Relaxed crystal structures

LuSnO (P4/nmm), relaxed in r2SCAN:
{"group": "P4/nmm", "origin": 2, "cell": {"a": 3.919, "c": 7.493}, "sites": [["Lu", "2c", 0.25, 0.25, 0.1346], ["Sn", "2c", 0.25, 0.25, 0.5791], ["O", "2a", 0.75, 0.25, 0]]}

AcSnO (P4/nmm), relaxed in r2SCAN:
{"group": "P4/nmm", "origin": 2, "cell": {"a": 4.179, "c": 8.778}, "sites": [["Ac", "2c", 0.25, 0.25, 0.1472], ["Sn", "2c", 0.25, 0.25, 0.5675], ["O", "2a", 0.75, 0.25, 0]]}

LaSnO (P4/nmm), relaxed in PBEsol:
{"group": "P4/nmm", "origin": 2, "cell": {"a": 4.039, "c": 8.331}, "sites": [["La", "2c", 0.25, 0.25, 0.1445], ["Sn", "2c", 0.25, 0.25, 0.5736], ["O", "2a", 0.75, 0.25, 0]]}
